Relaxed structures from a DFT study of an adlayer of Al(CH3) on Cu(111)

They can include metastable forms and reference structures, such as a clean host or a free molecule. Learned potentials proposed many of the starting structures, and made any amorphous part.

A slab (Al8C8Cu64H24), relaxed in rev-vdW-DF2 with the first 32 atoms held:
104
Lattice="10.2041 0 0 -5.102 8.837 0 0 0 25" pbc="T T F"
Cu 1.276 0.736 6
Cu 3.826 0.736 6
Cu 6.378 0.736 6
Cu 8.929 0.736 6
Cu 0 2.946 6
Cu 2.551 2.946 6
Cu 5.102 2.946 6
Cu 7.653 2.946 6
Cu -1.276 5.155 6
Cu 1.275 5.155 6
Cu 3.826 5.155 6
Cu 6.378 5.155 6
Cu -2.551 7.364 6
Cu 0 7.364 6
Cu 2.551 7.364 6
Cu 5.102 7.364 6
Cu 0 0 8.083
Cu 2.551 0 8.083
Cu 5.102 0 8.083
Cu 7.653 0 8.083
Cu -1.276 2.209 8.083
Cu 1.275 2.209 8.083
Cu 3.826 2.209 8.083
Cu 6.378 2.209 8.083
Cu -2.551 4.418 8.083
Cu 0 4.418 8.083
Cu 2.551 4.418 8.083
Cu 5.102 4.418 8.083
Cu -3.827 6.628 8.083
Cu -1.276 6.628 8.083
Cu 1.276 6.628 8.083
Cu 3.826 6.628 8.083
Cu -0.013 1.483 10.144
Cu -2.565 5.899 10.144
Cu 5.086 5.875 10.131
Cu -3.847 8.124 10.124
Cu 2.539 1.481 10.184
Cu 5.091 1.471 10.161
Cu 7.641 1.483 10.17
Cu -1.286 3.696 10.173
Cu 1.261 3.698 10.164
Cu 3.813 3.685 10.175
Cu 6.367 3.689 10.172
Cu -0.007 5.909 10.16
Cu 2.544 5.897 10.204
Cu -1.27 8.117 10.168
Cu 1.271 8.103 10.2
Cu 3.799 8.106 10.157
Cu 8.907 0.729 12.243
Cu -1.326 5.202 12.242
Cu 5.073 7.31 12.166
Cu -2.605 7.455 12.18
Cu 1.212 0.748 12.273
Cu 3.773 0.769 12.297
Cu 6.367 0.753 12.282
Cu -0.048 2.918 12.274
Cu 5.075 2.906 12.273
Cu 2.501 3.015 12.29
Cu 7.623 3.011 12.292
Cu 3.822 5.148 12.297
Cu 1.217 5.18 12.279
Cu 6.367 5.183 12.272
Cu -0.051 7.364 12.357
Cu 2.53 7.396 12.378
Al 5.08 0.156 14.241
Al 2.444 1.518 14.219
Al 7.705 1.506 14.201
Al -0.116 4.409 14.193
Al 5.157 4.372 14.214
Al 2.518 5.733 14.244
Al -2.546 6.12 14.163
Al 5.032 8.628 14.157
C -2.453 6.656 16.066
C 4.93 8.096 16.06
C 5.192 0.055 16.22
C 7.97 1.651 16.16
C 2.29 1.828 16.172
C 5.326 4.06 16.166
C -0.361 4.276 16.155
C 2.429 5.828 16.224
H 5.256 7.056 16.174
H -2.767 7.7 16.175
H 9.025 1.808 16.412
H 2.748 2.788 16.449
H 4.901 3.084 16.44
H -1.411 4.114 16.421
H -1.424 6.568 16.425
H 3.897 8.171 16.409
H 1.239 1.852 16.485
H 6.377 4.07 16.477
H 1.586 6.454 16.546
H 0.945 8.277 16.53
H 5.338 1.058 16.645
H 7.39 2.477 16.586
H 0.231 3.457 16.581
H 2.274 4.826 16.648
H -0.031 5.199 16.643
H 7.64 0.734 16.66
H -3.088 6.043 16.719
H 3.341 6.244 16.661
H -0.812 8.464 16.666
H -4.652 8.718 16.718
H 2.791 1.042 16.753
H 4.801 4.826 16.752

A slab (Al9C9Cu64H27), relaxed in rev-vdW-DF2 with the first 32 atoms held:
109
Lattice="10.2041 0 0 -5.102 8.837 0 0 0 25" pbc="T T F"
Cu 1.276 0.736 6
Cu 3.826 0.736 6
Cu 6.378 0.736 6
Cu 8.929 0.736 6
Cu 0 2.946 6
Cu 2.551 2.946 6
Cu 5.102 2.946 6
Cu 7.653 2.946 6
Cu -1.276 5.155 6
Cu 1.275 5.155 6
Cu 3.826 5.155 6
Cu 6.378 5.155 6
Cu -2.551 7.364 6
Cu 0 7.364 6
Cu 2.551 7.364 6
Cu 5.102 7.364 6
Cu 0 0 8.083
Cu 2.551 0 8.083
Cu 5.102 0 8.083
Cu 7.653 0 8.083
Cu -1.276 2.209 8.083
Cu 1.275 2.209 8.083
Cu 3.826 2.209 8.083
Cu 6.378 2.209 8.083
Cu -2.551 4.418 8.083
Cu 0 4.418 8.083
Cu 2.551 4.418 8.083
Cu 5.102 4.418 8.083
Cu -3.827 6.628 8.083
Cu -1.276 6.628 8.083
Cu 1.276 6.628 8.083
Cu 3.826 6.628 8.083
Cu -0.006 1.449 10.141
Cu -1.315 3.699 10.073
Cu 1.275 3.682 10.093
Cu -0.035 5.916 10.071
Cu 2.57 5.909 10.139
Cu 2.534 1.496 10.208
Cu 5.105 1.472 10.184
Cu 7.645 1.451 10.153
Cu 3.799 3.684 10.21
Cu 6.335 3.693 10.173
Cu -2.594 5.916 10.2
Cu -1.306 8.131 10.17
Cu 1.291 8.118 10.151
Cu 3.848 8.089 10.226
Cu 5.107 5.898 10.268
Cu -3.83 8.095 10.269
Cu -0.098 3.004 12.056
Cu 1.18 5.212 12.053
Cu 0.036 7.36 12.147
Cu 7.672 2.916 12.155
Cu -1.267 5.15 12.157
Cu 1.237 0.751 12.313
Cu 3.782 0.808 12.295
Cu 8.913 0.784 12.305
Cu 5.017 2.945 12.304
Cu 3.798 5.181 12.31
Cu 2.504 7.354 12.306
Cu 2.357 3.056 12.383
Cu 6.42 5.066 12.421
Cu -2.453 7.373 12.416
Cu 6.36 0.745 12.484
Cu 5.115 7.357 12.486
Al 0.619 2.209 14.162
Al 6.493 3.071 14.217
Al 2.234 4.967 14.156
Al -0.664 8.312 14.205
Al 3.613 2.311 14.324
Al -2.26 5.731 14.3
Al 3.593 8.24 14.296
Al 5.062 5.668 14.439
Al -3.647 8.25 14.438
H -1.089 2.49 16.015
C 0.003 2.478 16.009
H 0.57 5.441 16.022
C 1.66 5.373 15.989
H 7.252 1.589 16.146
C 6.754 2.56 16.106
C -0.139 8.344 16.104
C -1.808 5.451 16.213
C 3.312 8.391 16.25
H 5.561 0.402 16.295
C 3.408 2.461 16.308
H 2.076 6.332 16.308
H 0.361 3.417 16.437
H -1.254 4.523 16.37
C 4.997 5.47 16.44
H 0.453 7.466 16.372
C -3.504 8.402 16.435
H 2.252 8.41 16.513
H 8.874 0.466 16.642
H 2.354 2.471 16.6
H 5.792 2.462 16.618
H -1.22 6.274 16.627
H 2.145 0.463 16.733
H 0.339 1.667 16.665
H 7.355 3.275 16.676
H 3.853 3.397 16.657
H 1.984 4.612 16.709
H 3.902 1.636 16.831
H 5.513 4.563 16.769
H -2.737 5.386 16.791
H 3.974 5.445 16.828
H -2.979 7.534 16.848
H 3.771 7.542 16.767
H -1.016 8.377 16.759
H 5.51 6.324 16.897
H -4.499 8.444 16.889

A slab (Al9C9Cu64H27), relaxed in rev-vdW-DF2 with the first 32 atoms held:
109
Lattice="10.2041 0 0 -5.102 8.837 0 0 0 25" pbc="T T F"
Cu 1.276 0.736 6
Cu 3.826 0.736 6
Cu 6.378 0.736 6
Cu 8.929 0.736 6
Cu 0 2.946 6
Cu 2.551 2.946 6
Cu 5.102 2.946 6
Cu 7.653 2.946 6
Cu -1.276 5.155 6
Cu 1.275 5.155 6
Cu 3.826 5.155 6
Cu 6.378 5.155 6
Cu -2.551 7.364 6
Cu 0 7.364 6
Cu 2.551 7.364 6
Cu 5.102 7.364 6
Cu 0 0 8.083
Cu 2.551 0 8.083
Cu 5.102 0 8.083
Cu 7.653 0 8.083
Cu -1.276 2.209 8.083
Cu 1.275 2.209 8.083
Cu 3.826 2.209 8.083
Cu 6.378 2.209 8.083
Cu -2.551 4.418 8.083
Cu 0 4.418 8.083
Cu 2.551 4.418 8.083
Cu 5.102 4.418 8.083
Cu -3.827 6.628 8.083
Cu -1.276 6.628 8.083
Cu 1.276 6.628 8.083
Cu 3.826 6.628 8.083
Cu 1.254 3.692 10.033
Cu -0.01 1.46 10.123
Cu 2.535 1.453 10.117
Cu 3.835 3.705 10.117
Cu -0.049 5.917 10.15
Cu 2.558 5.905 10.119
Cu 5.094 1.477 10.189
Cu 7.623 1.478 10.153
Cu -1.322 3.71 10.153
Cu 6.35 3.712 10.201
Cu -1.317 8.108 10.198
Cu 1.255 8.124 10.151
Cu 3.817 8.105 10.194
Cu -2.572 5.902 10.313
Cu 5.101 5.919 10.264
Cu -3.852 8.088 10.265
Cu 2.469 2.993 12.04
Cu 0.031 2.966 12.081
Cu 1.273 5.115 12.071
Cu 8.917 0.855 12.245
Cu 7.606 2.922 12.233
Cu 2.44 7.311 12.242
Cu -0.008 7.418 12.228
Cu 1.241 0.81 12.301
Cu 3.757 0.797 12.265
Cu 5.008 2.971 12.269
Cu 3.744 5.148 12.299
Cu 6.355 0.748 12.443
Cu -1.234 5.13 12.417
Cu 6.337 5.157 12.454
Cu -2.577 7.393 12.454
Cu 4.973 7.439 12.479
Al 3.449 2.406 14.115
Al -1.092 3.252 14.148
Al 0.478 5.953 14.134
Al 3.339 8.373 14.182
Al 6.303 3.275 14.3
Al -0.962 8.361 14.302
Al 4.881 5.801 14.403
Al -3.86 8.342 14.409
Al -2.458 5.838 14.533
H -0.057 1.869 16.025
C -0.606 2.813 16.006
H 1.792 2.773 15.998
C 2.883 2.759 15.957
C 1.058 5.746 15.999
H 1.663 4.844 16.108
C 2.859 8.647 16.065
H 1.771 8.706 16.147
C 6.228 2.838 16.244
C -0.614 8.675 16.243
H 3.256 3.731 16.29
H 1.654 6.606 16.311
H 8.385 0.749 16.431
H 5.045 0.763 16.405
H 6.717 1.879 16.432
C 4.504 5.734 16.362
C -3.989 8.707 16.371
H 0.024 3.585 16.457
C -2.287 5.743 16.542
H -1.495 2.704 16.637
H 5.208 2.79 16.636
H 3.437 5.742 16.596
H 1.607 0.8 16.664
H 3.247 2.004 16.662
H 0.2 5.67 16.676
H 3.213 7.843 16.717
H -0.046 7.85 16.686
H -5.021 8.746 16.731
H 6.766 3.606 16.809
H 4.951 4.846 16.82
H 4.957 6.614 16.834
H -1.562 8.758 16.785
H -1.75 4.843 16.858
H -1.742 6.612 16.925
H -3.487 7.884 16.895
H -3.278 5.731 17.008

A slab (Al9C9Cu64H27), relaxed in rev-vdW-DF2 with the first 32 atoms held:
109
Lattice="10.2041 0 0 -5.102 8.837 0 0 0 25" pbc="T T F"
Cu 1.276 0.736 6
Cu 3.826 0.736 6
Cu 6.378 0.736 6
Cu 8.929 0.736 6
Cu 0 2.946 6
Cu 2.551 2.946 6
Cu 5.102 2.946 6
Cu 7.653 2.946 6
Cu -1.276 5.155 6
Cu 1.275 5.155 6
Cu 3.826 5.155 6
Cu 6.378 5.155 6
Cu -2.551 7.364 6
Cu 0 7.364 6
Cu 2.551 7.364 6
Cu 5.102 7.364 6
Cu 0 0 8.083
Cu 2.551 0 8.083
Cu 5.102 0 8.083
Cu 7.653 0 8.083
Cu -1.276 2.209 8.083
Cu 1.275 2.209 8.083
Cu 3.826 2.209 8.083
Cu 6.378 2.209 8.083
Cu -2.551 4.418 8.083
Cu 0 4.418 8.083
Cu 2.551 4.418 8.083
Cu 5.102 4.418 8.083
Cu -3.827 6.628 8.083
Cu -1.276 6.628 8.083
Cu 1.276 6.628 8.083
Cu 3.826 6.628 8.083
Cu -0.009 1.448 10.101
Cu 2.527 1.48 10.146
Cu 7.629 1.469 10.149
Cu -1.331 3.714 10.068
Cu 1.273 3.69 10.076
Cu -0.018 5.9 10.118
Cu 5.105 1.482 10.156
Cu 3.807 3.695 10.211
Cu 6.339 3.718 10.178
Cu -2.589 5.93 10.22
Cu 2.561 5.905 10.192
Cu -1.281 8.115 10.178
Cu 1.282 8.117 10.159
Cu 3.837 8.09 10.199
Cu 5.086 5.897 10.321
Cu -3.829 8.09 10.257
Cu -0.107 2.995 12.001
Cu 8.893 0.814 12.215
Cu 3.768 0.867 12.233
Cu 7.652 2.946 12.169
Cu 2.407 2.98 12.246
Cu -1.276 5.149 12.204
Cu 1.204 5.114 12.161
Cu 0.072 7.299 12.226
Cu 1.203 0.78 12.279
Cu 5.083 2.927 12.265
Cu 2.526 7.409 12.293
Cu 6.342 0.755 12.449
Cu 3.78 5.142 12.445
Cu -2.423 7.452 12.418
Cu 6.42 5.148 12.456
Cu 5.11 7.391 12.46
Al 0.803 2.371 14.087
Al 6.479 3.277 14.244
Al 2.147 5.885 14.22
Al -0.651 8.481 14.16
Al 3.668 3.291 14.282
Al -2.246 5.867 14.33
Al 3.612 8.415 14.269
Al -3.682 8.342 14.399
Al 5.061 5.859 14.549
H -1.057 2.848 15.702
C 0.031 2.837 15.821
C -0.147 8.723 16.04
H 5.544 0.804 16.129
H 0.355 3.838 16.111
C 1.649 5.825 16.132
C 3.385 2.908 16.221
C 6.775 2.871 16.161
C 3.359 8.746 16.206
H 7.291 1.917 16.28
C -1.797 5.777 16.266
H 0.565 5.838 16.26
H 0.476 7.889 16.371
C -3.487 8.755 16.352
H 2.162 0.846 16.532
H 8.93 0.844 16.527
H 3.857 1.963 16.5
H 2.332 2.866 16.514
H -1.235 4.877 16.531
H 2.297 8.788 16.465
H 0.291 2.148 16.633
H 2.039 4.92 16.609
C 5.03 5.808 16.567
H -1.231 6.65 16.603
H 5.817 2.802 16.689
H 7.373 3.635 16.664
H 2.067 6.683 16.67
H -1.005 8.792 16.716
H 0.63 0.013 16.817
H 3.859 3.702 16.807
H -2.735 5.762 16.833
H 3.811 7.93 16.779
H 5.543 4.916 16.942
H -2.95 7.941 16.851
H 4.004 5.798 16.95
H 5.537 6.687 16.98

A slab (Al9C9Cu64H27), relaxed in rev-vdW-DF2 with the first 32 atoms held:
109
Lattice="10.2041 0 0 -5.102 8.837 0 0 0 25" pbc="T T F"
Cu 1.276 0.736 6
Cu 3.826 0.736 6
Cu 6.378 0.736 6
Cu 8.929 0.736 6
Cu 0 2.946 6
Cu 2.551 2.946 6
Cu 5.102 2.946 6
Cu 7.653 2.946 6
Cu -1.276 5.155 6
Cu 1.275 5.155 6
Cu 3.826 5.155 6
Cu 6.378 5.155 6
Cu -2.551 7.364 6
Cu 0 7.364 6
Cu 2.551 7.364 6
Cu 5.102 7.364 6
Cu 0 0 8.083
Cu 2.551 0 8.083
Cu 5.102 0 8.083
Cu 7.653 0 8.083
Cu -1.276 2.209 8.083
Cu 1.275 2.209 8.083
Cu 3.826 2.209 8.083
Cu 6.378 2.209 8.083
Cu -2.551 4.418 8.083
Cu 0 4.418 8.083
Cu 2.551 4.418 8.083
Cu 5.102 4.418 8.083
Cu -3.827 6.628 8.083
Cu -1.276 6.628 8.083
Cu 1.276 6.628 8.083
Cu 3.826 6.628 8.083
Cu -0.004 1.489 10.036
Cu 7.608 1.499 10.097
Cu -1.308 3.7 10.114
Cu -3.853 8.097 10.132
Cu 3.813 8.072 10.11
Cu 2.556 1.497 10.161
Cu 5.088 1.505 10.191
Cu 1.291 3.701 10.163
Cu 6.346 3.717 10.246
Cu -2.567 5.913 10.196
Cu -0.001 5.91 10.16
Cu 2.556 5.891 10.204
Cu -1.28 8.103 10.158
Cu 1.249 8.099 10.171
Cu 3.81 3.693 10.316
Cu 5.095 5.876 10.27
Cu 8.941 0.782 12.007
Cu 1.155 0.784 12.121
Cu -0.065 2.922 12.094
Cu 3.825 0.722 12.225
Cu 6.396 0.742 12.22
Cu -1.233 5.101 12.228
Cu 2.521 7.417 12.248
Cu 7.673 2.926 12.26
Cu 1.221 5.181 12.266
Cu 5.042 7.442 12.306
Cu -2.641 7.522 12.274
Cu 2.481 2.905 12.43
Cu 5.115 2.946 12.444
Cu -0.058 7.36 12.432
Cu 3.815 5.188 12.464
Cu 6.479 5.23 12.458
Al 7.938 0.258 14.065
Al 2.348 0.908 14.175
Al 0.84 3.619 14.175
Al -2.036 6.245 14.175
Al 5.138 1.056 14.273
Al 2.257 6.127 14.279
Al 6.613 3.608 14.37
Al 5.165 6.102 14.397
Al 3.734 3.589 14.528
C 8.646 0.541 15.865
H 9.22 1.472 15.859
C 0.235 3.52 16.047
C 1.95 0.622 16.087
H -0.856 3.542 16.091
C -1.54 6.451 16.063
H 4.222 8.557 16.112
C 5.328 0.606 16.21
C 1.948 6.434 16.22
H -0.947 7.363 16.176
H 0.873 0.574 16.264
C 7.024 3.51 16.321
C 5.31 6.489 16.349
H -0.935 5.604 16.396
H 0.877 6.494 16.433
H -2.698 8.531 16.445
H 0.752 8.497 16.354
H 0.578 2.604 16.539
C 3.619 3.525 16.542
H 7.885 0.6 16.649
H 7.596 2.622 16.6
H 0.618 4.367 16.627
H 2.422 7.35 16.584
H 5.863 7.408 16.559
H 4.349 0.534 16.695
H 2.357 1.443 16.686
H 5.899 1.385 16.724
H 7.57 4.39 16.673
H -2.411 6.523 16.723
H 2.359 5.598 16.796
H 5.842 5.662 16.832
H 4.324 6.568 16.818
H 4.114 2.63 16.932
H 2.58 3.517 16.887
H 6.071 3.48 16.863
H 4.114 4.401 16.976

A slab (Al10C10Cu64H30), relaxed in rev-vdW-DF2 with the first 32 atoms held:
114
Lattice="10.2041 0 0 -5.102 8.837 0 0 0 25" pbc="T T F"
Cu 1.276 0.736 6
Cu 3.826 0.736 6
Cu 6.378 0.736 6
Cu 8.929 0.736 6
Cu 0 2.946 6
Cu 2.551 2.946 6
Cu 5.102 2.946 6
Cu 7.653 2.946 6
Cu -1.276 5.155 6
Cu 1.275 5.155 6
Cu 3.826 5.155 6
Cu 6.378 5.155 6
Cu -2.551 7.364 6
Cu 0 7.364 6
Cu 2.551 7.364 6
Cu 5.102 7.364 6
Cu 0 0 8.083
Cu 2.551 0 8.083
Cu 5.102 0 8.083
Cu 7.653 0 8.083
Cu -1.276 2.209 8.083
Cu 1.275 2.209 8.083
Cu 3.826 2.209 8.083
Cu 6.378 2.209 8.083
Cu -2.551 4.418 8.083
Cu 0 4.418 8.083
Cu 2.551 4.418 8.083
Cu 5.102 4.418 8.083
Cu -3.827 6.628 8.083
Cu -1.276 6.628 8.083
Cu 1.276 6.628 8.083
Cu 3.826 6.628 8.083
Cu -0.03 1.472 10.093
Cu 5.084 1.521 10.121
Cu 7.636 1.516 10.107
Cu 1.274 3.665 10.12
Cu -0.025 5.908 10.122
Cu -1.302 8.106 10.112
Cu 1.273 8.087 10.135
Cu 2.517 1.483 10.153
Cu -1.309 3.697 10.155
Cu -2.601 5.932 10.189
Cu 2.576 5.901 10.168
Cu -3.864 8.102 10.179
Cu 3.813 8.066 10.166
Cu 3.807 3.702 10.261
Cu 6.388 3.72 10.259
Cu 5.092 5.866 10.287
Cu 3.828 0.74 12.118
Cu 6.364 0.749 12.081
Cu 8.88 0.691 12.12
Cu -0.023 2.957 12.144
Cu 1.242 5.147 12.096
Cu 1.138 0.78 12.216
Cu -1.309 5.209 12.191
Cu -0.059 7.393 12.232
Cu 2.563 2.898 12.335
Cu 5.139 3.039 12.334
Cu 2.482 7.311 12.334
Cu -2.599 7.516 12.327
Cu 7.693 2.919 12.394
Cu 5.065 7.364 12.366
Cu 3.758 5.164 12.504
Cu 6.447 5.216 12.487
Al 7.384 0.009 14.149
Al 5.107 1.29 14.078
Al 2.508 0.681 14.189
Al -1.023 2.071 14.213
Al 1.159 3.566 14.177
H -0.574 4.867 14.386
Al -2.374 6.343 14.37
Al 6.648 3.595 14.506
Al 5.105 5.885 14.492
Al 2.32 6.048 14.526
H 0.22 6.394 14.516
Al 3.759 3.489 14.806
C 0.302 5.351 14.875
H -0.113 0.333 15.215
C 9.011 0.318 15.443
H 3.759 8.06 15.412
C 5.868 0.338 15.776
H 0.127 8.291 15.858
C 0.006 2.876 15.965
H 0.177 5.323 15.954
C 2.232 0.595 16.168
H 0.924 3.401 16.288
C -1.877 6.533 16.31
H 6.775 0.136 16.361
H 5.399 1.146 16.362
H -0.809 3.495 16.355
H -0.956 7.108 16.446
H 8.841 0.617 16.486
H 0.061 1.951 16.538
C 6.982 3.221 16.482
C 5.287 6.29 16.463
C 2.185 6.502 16.542
H -3.677 8.764 16.487
H 3.157 0.236 16.636
H 2.038 1.582 16.583
H 7.538 2.297 16.681
H -1.692 5.542 16.742
H 5.521 7.328 16.724
C 3.66 3.343 16.849
H 1.163 6.806 16.797
H 6.061 5.643 16.886
H -2.647 7.013 16.912
H 6.022 3.14 17.002
H 7.527 4.041 16.965
H 4.354 6.033 16.96
H 2.86 7.237 16.992
H 2.365 5.546 17.058
H 4.017 2.367 17.21
H 2.637 3.457 17.241
H 4.269 4.119 17.327

A slab (Al10C10Cu64H30), relaxed in rev-vdW-DF2 with the first 32 atoms held:
114
Lattice="10.2041 0 0 -5.102 8.837 0 0 0 25" pbc="T T F"
Cu 1.276 0.736 6
Cu 3.826 0.736 6
Cu 6.378 0.736 6
Cu 8.929 0.736 6
Cu 0 2.946 6
Cu 2.551 2.946 6
Cu 5.102 2.946 6
Cu 7.653 2.946 6
Cu -1.276 5.155 6
Cu 1.275 5.155 6
Cu 3.826 5.155 6
Cu 6.378 5.155 6
Cu -2.551 7.364 6
Cu 0 7.364 6
Cu 2.551 7.364 6
Cu 5.102 7.364 6
Cu 0 0 8.083
Cu 2.551 0 8.083
Cu 5.102 0 8.083
Cu 7.653 0 8.083
Cu -1.276 2.209 8.083
Cu 1.275 2.209 8.083
Cu 3.826 2.209 8.083
Cu 6.378 2.209 8.083
Cu -2.551 4.418 8.083
Cu 0 4.418 8.083
Cu 2.551 4.418 8.083
Cu 5.102 4.418 8.083
Cu -3.827 6.628 8.083
Cu -1.276 6.628 8.083
Cu 1.276 6.628 8.083
Cu 3.826 6.628 8.083
Cu 1.244 3.675 10.129
Cu 3.799 3.655 10.104
Cu 6.348 3.67 10.118
Cu 2.493 5.899 10.143
Cu 5.09 5.918 10.066
Cu 3.792 8.095 10.12
Cu 0.004 1.478 10.157
Cu 2.541 1.464 10.219
Cu 5.088 1.452 10.219
Cu 7.634 1.487 10.178
Cu -1.283 3.715 10.184
Cu -2.545 5.915 10.164
Cu -0.053 5.912 10.196
Cu -3.828 8.127 10.165
Cu -1.27 8.127 10.218
Cu 1.256 8.096 10.24
Cu 3.845 5.169 12.044
Cu 6.34 5.192 12.088
Cu 8.948 0.695 12.161
Cu 5.059 2.926 12.216
Cu 2.483 3.035 12.233
Cu 7.596 3.048 12.218
Cu 1.126 5.075 12.186
Cu 5.102 7.367 12.173
Cu -0.065 2.913 12.307
Cu -2.567 7.405 12.269
Cu 2.601 7.355 12.303
Cu 1.248 0.735 12.377
Cu 6.387 0.713 12.359
Cu 3.809 0.785 12.416
Cu -0.012 7.342 12.382
Cu -1.396 5.173 12.476
Al 2.575 5.546 14.007
Al 7.91 1.654 14.099
Al 4.842 4.355 14.111
Al 10.068 0.012 14.315
Al 2.415 1.739 14.278
Al -0.019 5.615 14.438
H 5.276 6.454 14.446
Al -1.261 8.13 14.406
Al 1.538 8.032 14.509
Al 5.275 1.734 14.577
Al 7.538 4.371 14.571
H -3.272 6.391 14.742
C 6.016 5.816 14.966
H -0.752 3.119 15.293
H 0.137 1.696 15.435
C -0.902 2.046 15.478
C 3.485 4.868 15.766
H 5.845 5.845 16.043
H 2.544 4.434 16.112
C 2.114 2.088 16.231
H 4.232 4.162 16.17
C 5.101 8.224 16.222
H 3.658 5.805 16.305
C -1.709 7.87 16.347
H 1.478 2.962 16.387
C 0.228 5.271 16.419
H 4.474 7.357 16.432
H 8.969 1.902 16.512
H -4.075 7.946 16.465
C 1.966 8.081 16.489
C 5.369 1.818 16.618
C 7.549 4.252 16.609
H -2.332 6.995 16.552
H 1.605 1.243 16.709
H 0.217 4.205 16.671
H 7.676 0.114 16.761
H 3.053 2.245 16.767
H 1.161 5.703 16.794
H 2.5 7.192 16.839
H -2.196 8.745 16.782
H 9.895 0.169 16.924
H 6.412 1.768 16.948
H 6.543 3.933 16.904
H -0.765 7.723 16.883
H -2.523 5.26 17.024
H -0.584 5.732 16.985
H 4.83 0.973 17.06
H 4.944 2.733 17.054
H -1.936 3.605 17.115
H 1.034 8.14 17.062

A slab (Al10C10Cu64H30), relaxed in rev-vdW-DF2 with the first 32 atoms held:
114
Lattice="10.2041 0 0 -5.102 8.837 0 0 0 25" pbc="T T F"
Cu 1.276 0.736 6
Cu 3.826 0.736 6
Cu 6.378 0.736 6
Cu 8.929 0.736 6
Cu 0 2.946 6
Cu 2.551 2.946 6
Cu 5.102 2.946 6
Cu 7.653 2.946 6
Cu -1.276 5.155 6
Cu 1.275 5.155 6
Cu 3.826 5.155 6
Cu 6.378 5.155 6
Cu -2.551 7.364 6
Cu 0 7.364 6
Cu 2.551 7.364 6
Cu 5.102 7.364 6
Cu 0 0 8.083
Cu 2.551 0 8.083
Cu 5.102 0 8.083
Cu 7.653 0 8.083
Cu -1.276 2.209 8.083
Cu 1.275 2.209 8.083
Cu 3.826 2.209 8.083
Cu 6.378 2.209 8.083
Cu -2.551 4.418 8.083
Cu 0 4.418 8.083
Cu 2.551 4.418 8.083
Cu 5.102 4.418 8.083
Cu -3.827 6.628 8.083
Cu -1.276 6.628 8.083
Cu 1.276 6.628 8.083
Cu 3.826 6.628 8.083
Cu -0.006 1.483 10.076
Cu 7.62 1.51 10.096
Cu -1.316 3.695 10.129
Cu 1.283 3.671 10.113
Cu -0.037 5.913 10.124
Cu -1.304 8.119 10.135
Cu 1.272 8.097 10.143
Cu 3.819 8.066 10.146
Cu 2.529 1.491 10.172
Cu 5.075 1.516 10.152
Cu -2.602 5.926 10.183
Cu 2.581 5.892 10.153
Cu -3.855 8.11 10.194
Cu 3.823 3.701 10.279
Cu 6.367 3.711 10.276
Cu 5.095 5.881 10.302
Cu 8.903 0.734 12.037
Cu 6.36 0.743 12.122
Cu -0.04 3.006 12.115
Cu 1.24 5.176 12.078
Cu 3.81 0.746 12.199
Cu 1.176 0.787 12.221
Cu -1.321 5.188 12.202
Cu -0.047 7.39 12.238
Cu 2.556 2.927 12.336
Cu 2.497 7.297 12.299
Cu -2.572 7.454 12.321
Cu 7.709 2.899 12.361
Cu 5.126 2.969 12.427
Cu 5.061 7.405 12.393
Cu 3.774 5.168 12.498
Cu 6.43 5.201 12.48
Al 7.668 0.092 14.018
Al -0.281 1.502 14.1
Al 1.151 3.677 14.132
Al 2.432 0.383 14.22
Al 5.14 1.133 14.196
Al 6.589 3.606 14.43
H -0.596 4.871 14.384
Al -2.41 6.288 14.408
Al 5.072 5.957 14.49
Al 2.291 6.128 14.566
H 0.153 6.425 14.571
Al 3.753 3.526 14.656
C 0.262 5.374 14.893
C 8.961 0.282 15.637
H 10.032 0.028 15.694
C 0.163 2.756 15.824
H 3.44 8.121 15.846
C 5.619 0.42 16.014
H 0.134 5.296 15.97
H -0.816 3.191 16.058
H 0.052 8.27 16.064
C 2.318 0.512 16.219
H 0.914 3.436 16.26
H 6.648 0.304 16.365
H 0.32 1.866 16.433
C 6.997 3.212 16.357
C -1.914 6.43 16.359
H 8.695 0.917 16.487
H 2.274 1.558 16.516
H 7.431 2.224 16.517
C 5.256 6.307 16.471
H -1.011 7.032 16.49
C 2.091 6.485 16.601
H 1.456 0 16.666
H 3.209 0.085 16.686
C 3.641 3.411 16.697
H 5.127 1.065 16.755
H 7.66 3.95 16.819
H -1.692 5.443 16.782
H 1.07 6.807 16.823
H 5.632 7.293 16.753
H 6.056 3.239 16.918
H 5.937 5.555 16.885
H 4.289 6.174 16.953
H -2.689 6.881 16.975
H 4.055 2.474 17.086
H 2.618 3.485 17.093
H 4.21 4.234 17.141
H 2.225 5.497 17.067
H 2.745 7.173 17.148
